Relaxed structures: CaBi2O6

One point defect at a time was put into CaBi2O6: O vacancy (site 1 of 2); Bi vacancy; H interstitial. The perfect cell has 36 atoms. Its lattice was held, and the atoms relaxed.

CaBi2O6 (P42/mnm), relaxed in r2SCAN:
{"group": "P4_2/mnm", "cell": {"a": 5.013, "c": 10.11}, "sites": [["Bi", "4e", 0, 0, 0.3328], ["Ca", "2a", 0, 0, 0], ["O", "4f", 0.1821, 0.8179, 0.5], ["O", "8j", 0.202, 0.798, 0.1786]]}

CaBi2O6 (P42/mnm), relaxed in PBEsol:
{"group": "P4_2/mnm", "cell": {"a": 5.014, "c": 10.136}, "sites": [["Bi", "4e", 0, 0, 0.333], ["Ca", "2a", 0, 0, 0], ["O", "4f", 0.1832, 0.8168, 0.5], ["O", "8j", 0.2009, 0.7991, 0.1774]]}

A neutral O vacancy (site 1 of 2) in CaBi2O6 (P42/mnm), 36-atom cell, spin-polarized, relaxed in r2SCAN:
35
Lattice="-5.0126 5.0126 0 -5.0126 -5.0126 0 5.0126 0 10.1105" pbc="T T T"
Ca -0.252 -0.235 0.032
Ca -4.958 0.044 0.038
O -3.352 1.609 0.001
Bi -2.427 2.585 1.685
Bi -2.753 -2.759 1.792
O -0.873 1.11 1.764
O -3.931 4.11 1.758
O -4.048 -1.012 1.864
O -5.992 0.994 1.861
O -1.552 -1.524 3.148
O -3.447 1.527 3.156
O -6.501 -1.456 3.281
Bi -0.074 -0.074 3.39
Bi -4.973 0.037 3.361
O -3.614 -3.65 3.581
Ca -2.529 2.489 4.948
Ca -2.434 -2.439 5.073
O 0.776 -1.061 5.093
O -4.012 -0.83 5.076
O -1.037 0.808 5.091
O -5.809 1.025 5.075
O -1.44 3.604 6.644
Bi 0.004 0.008 6.73
Bi -4.948 0.061 6.729
O -3.445 1.525 6.832
O -1.509 -1.472 6.925
O 1.521 1.497 6.855
Bi -2.375 2.639 8.159
O -0.955 -4.003 8.333
O -4.038 -0.985 8.338
O 1.034 -1.01 8.279
O -0.978 1.063 8.287
Bi -2.498 -2.495 8.426
O -1.818 3.218 9.979
O -1.564 -1.529 10.078

A neutral O vacancy (site 1 of 2) in CaBi2O6 (P42/mnm), 36-atom cell, spin-polarized, relaxed in PBEsol:
35
Lattice="-5.0137 5.0137 0 -5.0137 -5.0137 0 5.0137 0 10.1362" pbc="T T T"
Ca -0.303 -0.235 0.026
Ca -4.954 0.027 0.017
O -3.304 1.541 0.011
Bi -2.437 2.58 1.682
O -3.976 4.091 1.738
O -4.087 -1.047 1.844
O -5.977 1 1.828
O -0.84 1.126 1.766
Bi -2.664 -2.677 1.853
O -1.559 -1.482 3.219
O -3.436 1.494 3.166
O -6.548 -1.437 3.295
Bi -4.988 0.024 3.375
Bi -0.036 -0.044 3.395
O -3.535 -3.647 3.573
Ca -2.546 2.479 4.957
Ca -2.423 -2.436 5.117
O 0.776 -1.064 5.092
O -4.041 -0.876 5.075
O -0.988 0.867 5.082
O -5.797 1.042 5.077
O -1.482 3.621 6.644
Bi -4.956 0.046 6.745
Bi 0.006 0.017 6.742
O -3.413 1.47 6.823
O -1.546 -1.428 6.939
O 1.551 1.483 6.865
Bi -2.386 2.626 8.177
O 1.006 -1.037 8.3
O -0.941 1.089 8.324
O -0.931 -3.983 8.361
O -4.089 -1.021 8.384
Bi -2.504 -2.494 8.453
O 3.14 -1.814 10.05
O -1.599 -1.493 10.108

A neutral Bi vacancy in CaBi2O6 (P42/mnm), 36-atom cell, spin-polarized, relaxed in r2SCAN:
35
Lattice="-5.0126 5.0126 0 -5.0126 -5.0126 0 5.0126 0 10.1105" pbc="T T T"
Ca -5.132 -0.067 0.09
Ca -4.932 4.964 0.168
Bi -2.447 -2.38 1.566
Bi -2.506 2.3 1.67
O -3.98 -0.963 1.843
O -1.132 0.836 1.845
O -6.175 0.96 1.873
O -3.769 3.957 1.916
O -1.122 -1.216 2.678
O -6.417 -1.611 3.226
O -3.279 -3.235 3.316
O -3.674 1.508 3.278
Bi -5.078 -0.035 3.41
Ca -1.959 -1.911 4.874
Ca -2.598 2.615 4.958
O -4.083 -0.931 5.078
O -6.002 0.92 5.084
O 0.44 -1.231 5.307
O -1.431 0.642 5.384
O 1.466 1.527 6.745
Bi -5.039 -0.028 6.764
O -3.524 1.513 6.811
O -1.521 3.483 6.789
Bi -0.033 0.1 6.911
O -1.434 -1.527 7.028
O -1.021 -4.076 8.344
O -3.988 -1.002 8.312
Bi -2.562 -2.596 8.416
O 1.037 -0.928 8.38
O -1.079 1.036 8.424
Bi -2.545 2.548 8.369
O -1.553 3.45 9.959
O 1.552 -3.337 10.096
O -1.602 -1.742 10.1
O 1.436 1.573 10.056

A neutral H interstitial in CaBi2O6 (P42/mnm), 36-atom cell, relaxed in r2SCAN:
37
Lattice="-5.0126 5.0126 0 -5.0126 -5.0126 0 5.0126 0 10.1105" pbc="T T T"
O -6.585 -1.683 0.022
O -3.58 1.67 0.066
Bi -2.543 -2.476 1.685
Bi -2.545 2.515 1.737
O -3.983 -0.927 1.783
O -6.152 0.955 1.805
O -1.104 0.968 1.783
O -3.947 4.095 1.806
O -1.44 -1.526 3.228
O -3.624 -3.409 3.259
O -6.471 -1.559 3.29
Bi -0.026 0.039 3.341
O -3.633 1.571 3.269
Bi -5.054 0.008 3.352
Ca -2.492 -2.464 5.013
O -4.021 -0.812 5.043
O 0.978 -0.759 5.049
O -1.068 0.833 5.052
O -6.016 0.851 5.058
Ca -2.586 2.515 5.07
Bi -5.042 -0.049 6.724
Bi 0.039 0.165 6.707
O 1.404 1.714 6.825
O -1.183 -1.705 6.885
O -3.825 1.715 6.893
O -1.424 3.402 6.854
H -0.407 -2.316 6.961
O -1.185 0.918 8.234
O -1.149 -4.098 8.296
O -3.83 -0.883 8.265
O 1.095 -0.808 8.271
Bi -2.567 2.554 8.423
Bi -2.582 -2.571 8.512
O 1.476 -3.309 10.101
Ca -5.016 -0.001 10.095
Ca -0.093 0.01 10.095
O -1.544 3.357 10.096

A neutral H interstitial in CaBi2O6 (P42/mnm), 36-atom cell, relaxed in PBEsol:
37
Lattice="-5.0137 5.0137 0 -5.0137 -5.0137 0 5.0137 0 10.1362" pbc="T T T"
O -6.57 -1.681 0.018
O -3.59 1.684 0.058
Bi -2.548 -2.476 1.69
Bi -2.543 2.517 1.735
O -3.991 -0.916 1.771
O -6.16 0.941 1.802
O -1.1 0.958 1.772
O -3.944 4.111 1.802
O -1.442 -1.535 3.245
O -3.626 -3.389 3.285
O -6.474 -1.577 3.314
O -3.636 1.58 3.281
Bi -5.057 0.003 3.362
Bi -0.026 0.044 3.352
Ca -2.482 -2.458 5.032
O -4.004 -0.802 5.059
O 0.993 -0.753 5.061
O -6.034 0.843 5.07
O -1.089 0.823 5.068
Ca -2.6 2.506 5.082
Bi -5.053 -0.057 6.74
Bi 0.037 0.164 6.724
O 1.398 1.735 6.832
O -1.152 -1.736 6.903
O -3.882 1.762 6.91
O -1.429 3.378 6.854
H -0.334 -2.345 6.983
O -1.161 -4.138 8.333
O -3.821 -0.862 8.285
O 1.104 -0.778 8.312
O -1.207 0.902 8.258
Bi -2.575 2.561 8.448
Bi -2.568 -2.569 8.525
O 1.462 -3.309 10.127
Ca -5.01 -0.011 10.119
Ca -0.099 0.027 10.118
O -1.532 3.351 10.124
